Relaxed structures from a DFT study of GeH4 adsorbed on bare AlN(10-10)

They can include metastable forms and reference structures, such as a clean host or a free molecule. Learned potentials proposed many of the starting structures, and made any amorphous part.

A slab (Al48GeH4N48), relaxed in r2SCAN+rVV10 with the first 48 atoms held:
101
Lattice="10.556 0 0 -4.6852 8.7729 0 0 0 26" pbc="T T F"
N 8.3 0.931 5.001
N 0.482 2.393 5
N 3.22 3.856 5
N 5.958 5.318 5
N -1.861 6.78 5
N 0.877 8.242 5
Al 1.306 0.851 5.201
Al 4.044 2.313 5.201
Al 6.782 3.775 5.202
Al -1.037 5.237 5.201
Al 1.701 6.699 5.201
Al 4.439 8.161 5.201
Al 6.656 0.716 5.763
N 3.024 0.928 5.84
Al -1.162 2.178 5.763
N 5.762 2.39 5.841
Al 1.576 3.64 5.763
N -2.057 3.853 5.841
Al 4.313 5.102 5.763
N 0.681 5.315 5.84
Al -3.505 6.564 5.763
N 3.419 6.777 5.84
Al -0.767 8.026 5.763
N -4.399 8.239 5.84
N 6.92 0.221 7.64
N -0.898 1.683 7.64
N 1.84 3.146 7.64
N 4.577 4.608 7.64
N -3.241 6.07 7.64
N -0.503 7.532 7.64
Al -0.009 0.019 7.68
Al 2.728 1.482 7.68
Al 5.466 2.944 7.681
Al -2.352 4.406 7.681
Al 0.386 5.868 7.68
Al 3.123 7.33 7.68
Al 5.277 0.003 8.512
N 1.644 0.218 8.535
Al 8.015 1.465 8.512
N 4.381 1.681 8.535
Al 0.197 2.927 8.512
N 7.119 3.143 8.536
Al 2.934 4.389 8.512
N -0.699 4.605 8.535
Al 5.673 5.851 8.512
N 2.038 6.067 8.535
Al -2.146 7.314 8.512
N 4.777 7.529 8.535
Al 1.369 0.733 10.346
N 8.289 0.948 10.322
Al 4.107 2.195 10.346
N 0.472 2.411 10.321
Al 6.844 3.661 10.347
N 3.212 3.874 10.322
Al -0.976 5.123 10.344
N 5.951 5.339 10.324
Al 1.761 6.585 10.345
N -1.87 6.797 10.321
Al 4.501 8.043 10.346
N 0.862 8.259 10.326
Al 6.635 0.749 11.174
N 3.012 0.953 11.215
Al -1.182 2.211 11.172
N 5.75 2.415 11.22
Al 1.559 3.674 11.171
N -2.067 3.876 11.219
Al 4.297 5.138 11.173
N 0.668 5.337 11.217
Al -3.517 6.603 11.186
N 3.404 6.8 11.219
Al -0.794 8.057 11.189
N -4.414 8.263 11.215
N 6.931 0.198 13.015
N 9.667 1.66 13.009
N 1.854 3.124 13.008
N 4.591 4.585 13.014
N -3.224 6.052 13.016
N -0.5 7.507 13.023
Al 2.743 1.442 13.09
Al 5.485 2.911 13.097
Al -2.335 4.377 13.092
Al 0.402 5.837 13.085
Al 3.141 7.297 13.096
Al -4.671 8.758 13.09
Al 5.21 0.119 13.646
Al 7.952 1.583 13.648
Al 0.138 3.038 13.642
Al 2.873 4.506 13.645
Al 5.614 5.972 13.645
Al -2.206 7.419 13.746
N 1.648 0.209 13.852
N 4.389 1.664 13.86
N 7.131 3.127 13.865
N -0.685 4.583 13.868
N 2.046 6.047 13.863
N 4.786 7.512 13.859
H -2.095 6.81 15.55
H 0.293 6.334 16.108
Ge -1.13 6.154 16.595
H -1.583 4.726 16.775
H -1.418 7 17.834

A slab (Al48GeH4N48), relaxed in r2SCAN+rVV10 with the first 48 atoms held:
101
Lattice="10.556 0 0 -4.6852 8.7729 0 0 0 26" pbc="T T F"
N 8.3 0.931 5.001
N 0.482 2.393 5
N 3.22 3.856 5
N 5.958 5.318 5
N -1.861 6.78 5
N 0.877 8.242 5
Al 1.306 0.851 5.201
Al 4.044 2.313 5.201
Al 6.782 3.775 5.202
Al -1.037 5.237 5.201
Al 1.701 6.699 5.201
Al 4.439 8.161 5.201
Al 6.656 0.716 5.763
N 3.024 0.928 5.84
Al -1.162 2.178 5.763
N 5.762 2.39 5.841
Al 1.576 3.64 5.763
N -2.057 3.853 5.841
Al 4.313 5.102 5.763
N 0.681 5.315 5.84
Al -3.505 6.564 5.763
N 3.419 6.777 5.84
Al -0.767 8.026 5.763
N -4.399 8.239 5.84
N 6.92 0.221 7.64
N -0.898 1.683 7.64
N 1.84 3.146 7.64
N 4.577 4.608 7.64
N -3.241 6.07 7.64
N -0.503 7.532 7.64
Al -0.009 0.019 7.68
Al 2.728 1.482 7.68
Al 5.466 2.944 7.681
Al -2.352 4.406 7.681
Al 0.386 5.868 7.68
Al 3.123 7.33 7.68
Al 5.277 0.003 8.512
N 1.644 0.218 8.535
Al 8.015 1.465 8.512
N 4.381 1.681 8.535
Al 0.197 2.927 8.512
N 7.119 3.143 8.536
Al 2.934 4.389 8.512
N -0.699 4.605 8.535
Al 5.673 5.851 8.512
N 2.038 6.067 8.535
Al -2.146 7.314 8.512
N 4.777 7.529 8.535
Al 1.367 0.736 10.344
N 8.294 0.953 10.324
Al 4.104 2.198 10.346
N 0.473 2.411 10.321
Al 6.844 3.657 10.347
N 3.205 3.873 10.326
Al -0.974 5.119 10.346
N 5.946 5.334 10.322
Al 1.764 6.582 10.346
N -1.87 6.797 10.322
Al 4.501 8.047 10.346
N 0.869 8.26 10.322
Al 6.64 0.751 11.173
N 3.011 0.951 11.217
Al -1.174 2.217 11.186
N 5.747 2.413 11.22
Al 1.549 3.671 11.189
N -2.071 3.877 11.215
Al 4.293 5.136 11.174
N 0.669 5.34 11.216
Al -3.524 6.598 11.172
N 3.408 6.802 11.22
Al -0.784 8.06 11.171
N -4.41 8.263 11.219
N 6.934 0.199 13.014
N -0.881 1.665 13.017
N 1.843 3.12 13.024
N 4.588 4.584 13.015
N 7.325 6.046 13.009
N -0.489 7.51 13.008
Al 2.745 1.45 13.085
Al 5.484 2.91 13.097
Al -2.329 4.372 13.09
Al 0.401 5.829 13.09
Al 3.142 7.298 13.097
Al -4.678 8.763 13.092
Al 5.216 0.12 13.646
Al 7.957 1.585 13.646
Al 2.867 4.506 13.646
Al 5.609 5.969 13.648
Al -2.205 7.424 13.642
Al 0.137 3.033 13.747
N 1.658 0.197 13.868
N 4.388 1.661 13.864
N 7.129 3.126 13.859
N -0.694 4.596 13.852
N 2.047 6.05 13.859
N 4.788 7.514 13.866
H 0.253 2.431 15.552
H 2.635 1.938 16.114
Ge 1.21 1.759 16.593
H 0.747 0.331 16.759
H 0.921 2.595 17.839

A slab (Al48GeH4N48), relaxed in r2SCAN+rVV10 with the first 48 atoms held:
101
Lattice="10.556 0 0 -4.6852 8.7729 0 0 0 26" pbc="T T F"
N 8.3 0.931 5.001
N 0.482 2.393 5
N 3.22 3.856 5
N 5.958 5.318 5
N -1.861 6.78 5
N 0.877 8.242 5
Al 1.306 0.851 5.201
Al 4.044 2.313 5.201
Al 6.782 3.775 5.202
Al -1.037 5.237 5.201
Al 1.701 6.699 5.201
Al 4.439 8.161 5.201
Al 6.656 0.716 5.763
N 3.024 0.928 5.84
Al -1.162 2.178 5.763
N 5.762 2.39 5.841
Al 1.576 3.64 5.763
N -2.057 3.853 5.841
Al 4.313 5.102 5.763
N 0.681 5.315 5.84
Al -3.505 6.564 5.763
N 3.419 6.777 5.84
Al -0.767 8.026 5.763
N -4.399 8.239 5.84
N 6.92 0.221 7.64
N -0.898 1.683 7.64
N 1.84 3.146 7.64
N 4.577 4.608 7.64
N -3.241 6.07 7.64
N -0.503 7.532 7.64
Al -0.009 0.019 7.68
Al 2.728 1.482 7.68
Al 5.466 2.944 7.681
Al -2.352 4.406 7.681
Al 0.386 5.868 7.68
Al 3.123 7.33 7.68
Al 5.277 0.003 8.512
N 1.644 0.218 8.535
Al 8.015 1.465 8.512
N 4.381 1.681 8.535
Al 0.197 2.927 8.512
N 7.119 3.143 8.536
Al 2.934 4.389 8.512
N -0.699 4.605 8.535
Al 5.673 5.851 8.512
N 2.038 6.067 8.535
Al -2.146 7.314 8.512
N 4.777 7.529 8.535
Al 1.367 0.734 10.348
N 8.29 0.949 10.321
Al 4.105 2.195 10.346
N 0.469 2.41 10.326
Al 6.845 3.658 10.347
N 3.208 3.872 10.321
Al -0.974 5.121 10.348
N 5.951 5.337 10.322
Al 1.761 6.585 10.344
N -1.867 6.801 10.326
Al 4.501 8.048 10.344
N 0.868 8.261 10.321
Al 6.637 0.752 11.181
N 3.01 0.951 11.22
Al 9.369 2.209 11.184
N 5.748 2.416 11.213
Al 1.554 3.674 11.175
N -2.068 3.877 11.22
Al 4.296 5.134 11.169
N 0.669 5.34 11.222
Al -3.522 6.601 11.175
N 3.408 6.797 11.211
Al -0.779 8.064 11.184
N -4.414 8.263 11.222
N 6.931 0.2 13
N 9.662 1.658 13.027
N 1.849 3.122 13.014
N 4.59 4.585 13.007
N -3.227 6.049 13.014
N -0.484 7.515 13.028
Al 2.75 1.448 13.096
Al 5.485 2.908 13.087
Al 8.22 4.37 13.096
Al 0.405 5.838 13.1
Al 3.141 7.298 13.073
Al 5.876 8.76 13.1
Al 2.874 4.506 13.643
Al 5.61 5.967 13.643
Al 5.229 0.12 13.699
Al 7.945 1.571 13.696
Al 0.131 3.045 13.65
Al -2.206 7.434 13.65
N 1.652 0.202 13.865
N 4.391 1.669 13.858
N 7.124 3.128 13.857
N -0.69 4.589 13.865
N 2.055 6.051 13.864
N 4.781 7.507 13.864
H 7.966 0.881 15.699
H 1.095 8.478 15.693
Ge 2.397 8.674 16.503
H 3.105 7.355 16.685
H 6.694 0.611 17.791

A slab (Al48GeH4N48), relaxed in r2SCAN+rVV10 with the first 48 atoms held:
101
Lattice="10.556 0 0 -4.6852 8.7729 0 0 0 26" pbc="T T F"
N 8.3 0.931 5.001
N 0.482 2.393 5
N 3.22 3.856 5
N 5.958 5.318 5
N -1.861 6.78 5
N 0.877 8.242 5
Al 1.306 0.851 5.201
Al 4.044 2.313 5.201
Al 6.782 3.775 5.202
Al -1.037 5.237 5.201
Al 1.701 6.699 5.201
Al 4.439 8.161 5.201
Al 6.656 0.716 5.763
N 3.024 0.928 5.84
Al -1.162 2.178 5.763
N 5.762 2.39 5.841
Al 1.576 3.64 5.763
N -2.057 3.853 5.841
Al 4.313 5.102 5.763
N 0.681 5.315 5.84
Al -3.505 6.564 5.763
N 3.419 6.777 5.84
Al -0.767 8.026 5.763
N -4.399 8.239 5.84
N 6.92 0.221 7.64
N -0.898 1.683 7.64
N 1.84 3.146 7.64
N 4.577 4.608 7.64
N -3.241 6.07 7.64
N -0.503 7.532 7.64
Al -0.009 0.019 7.68
Al 2.728 1.482 7.68
Al 5.466 2.944 7.681
Al -2.352 4.406 7.681
Al 0.386 5.868 7.68
Al 3.123 7.33 7.68
Al 5.277 0.003 8.512
N 1.644 0.218 8.535
Al 8.015 1.465 8.512
N 4.381 1.681 8.535
Al 0.197 2.927 8.512
N 7.119 3.143 8.536
Al 2.934 4.389 8.512
N -0.699 4.605 8.535
Al 5.673 5.851 8.512
N 2.038 6.067 8.535
Al -2.146 7.314 8.512
N 4.777 7.529 8.535
Al 1.368 0.732 10.346
N 8.286 0.948 10.326
Al 4.108 2.196 10.346
N 0.47 2.409 10.321
Al 6.844 3.659 10.348
N 3.213 3.874 10.321
Al -0.977 5.122 10.344
N 5.951 5.338 10.326
Al 1.763 6.585 10.344
N -1.87 6.798 10.321
Al 4.5 8.045 10.347
N 0.867 8.26 10.321
Al 6.631 0.747 11.184
N 3.01 0.954 11.213
Al 9.373 2.212 11.174
N 5.75 2.414 11.219
Al 1.558 3.672 11.169
N -2.068 3.878 11.222
Al 4.297 5.139 11.174
N 0.67 5.335 11.211
Al -3.517 6.602 11.184
N 3.404 6.801 11.221
Al -0.786 8.062 11.181
N -4.413 8.262 11.219
N 6.923 0.196 13.027
N 9.668 1.659 13.014
N 1.852 3.122 13.006
N 4.591 4.586 13.014
N -3.222 6.052 13.027
N -0.492 7.51 12.999
Al 2.747 1.446 13.086
Al 5.482 2.907 13.095
Al -2.333 4.376 13.1
Al 0.403 5.835 13.073
Al 3.138 7.297 13.099
Al -4.673 8.758 13.095
Al 7.949 1.582 13.65
Al 0.136 3.043 13.643
Al 2.872 4.504 13.643
Al 5.612 5.971 13.65
Al 5.207 0.108 13.697
Al -2.194 7.43 13.698
N 1.653 0.206 13.857
N 4.386 1.666 13.857
N 7.129 3.126 13.865
N -0.682 4.588 13.864
N 2.043 6.044 13.864
N 4.785 7.512 13.864
H -1.644 7.012 15.694
H 0.544 8.184 15.7
Ge -0.341 7.204 16.504
H 0.364 5.883 16.682
H -0.727 7.911 17.794

A slab (Al48GeH4N48), relaxed in r2SCAN+rVV10 with the first 48 atoms held:
101
Lattice="10.556 0 0 -4.6852 8.7729 0 0 0 26" pbc="T T F"
N 8.3 0.931 5.001
N 0.482 2.393 5
N 3.22 3.856 5
N 5.958 5.318 5
N -1.861 6.78 5
N 0.877 8.242 5
Al 1.306 0.851 5.201
Al 4.044 2.313 5.201
Al 6.782 3.775 5.202
Al -1.037 5.237 5.201
Al 1.701 6.699 5.201
Al 4.439 8.161 5.201
Al 6.656 0.716 5.763
N 3.024 0.928 5.84
Al -1.162 2.178 5.763
N 5.762 2.39 5.841
Al 1.576 3.64 5.763
N -2.057 3.853 5.841
Al 4.313 5.102 5.763
N 0.681 5.315 5.84
Al -3.505 6.564 5.763
N 3.419 6.777 5.84
Al -0.767 8.026 5.763
N -4.399 8.239 5.84
N 6.92 0.221 7.64
N -0.898 1.683 7.64
N 1.84 3.146 7.64
N 4.577 4.608 7.64
N -3.241 6.07 7.64
N -0.503 7.532 7.64
Al -0.009 0.019 7.68
Al 2.728 1.482 7.68
Al 5.466 2.944 7.681
Al -2.352 4.406 7.681
Al 0.386 5.868 7.68
Al 3.123 7.33 7.68
Al 5.277 0.003 8.512
N 1.644 0.218 8.535
Al 8.015 1.465 8.512
N 4.381 1.681 8.535
Al 0.197 2.927 8.512
N 7.119 3.143 8.536
Al 2.934 4.389 8.512
N -0.699 4.605 8.535
Al 5.673 5.851 8.512
N 2.038 6.067 8.535
Al -2.146 7.314 8.512
N 4.777 7.529 8.535
Al 1.365 0.741 10.329
N 8.295 0.951 10.326
Al 4.106 2.195 10.341
N 0.472 2.413 10.32
Al 6.84 3.662 10.347
N 3.206 3.871 10.326
Al -0.976 5.123 10.345
N 5.95 5.343 10.327
Al 1.762 6.588 10.347
N -1.869 6.796 10.313
Al 4.502 8.044 10.341
N 0.859 8.262 10.327
Al 6.636 0.749 11.177
N 3.001 0.938 11.212
Al -1.18 2.227 11.184
N 5.743 2.413 11.22
Al 1.544 3.682 11.184
N 8.48 3.882 11.214
Al 4.297 5.137 11.177
N 0.667 5.347 11.214
Al -3.497 6.591 11.203
N 3.41 6.804 11.22
Al -0.794 8.035 11.203
N -4.395 8.263 11.212
N 6.933 0.199 13.021
Al 2.783 1.473 13.016
N -0.878 1.657 13.01
N 1.85 3.114 13.01
N 4.589 4.584 13.021
N -3.219 6.078 13.023
N -0.522 7.519 13.023
Al 5.838 8.742 13.016
Al 5.483 2.909 13.099
Al -2.333 4.387 13.093
Al 0.39 5.842 13.093
Al 3.143 7.297 13.099
Al 7.955 1.59 13.644
Al 2.864 4.508 13.644
Al 5.21 0.1 13.656
Al 5.629 5.961 13.655
Al 0.143 3.029 13.755
N -0.688 4.584 13.838
N 1.638 0.228 13.89
N 4.383 1.651 13.86
N 7.128 3.129 13.852
N 2.045 6.052 13.852
N 4.8 7.512 13.859
Al -2.13 7.284 13.977
H 0.576 2.217 15.424
Ge 1.336 0.794 15.62
H -2.02 7.078 15.569
H 2.586 1.187 16.382
H -4.371 8.746 16.381
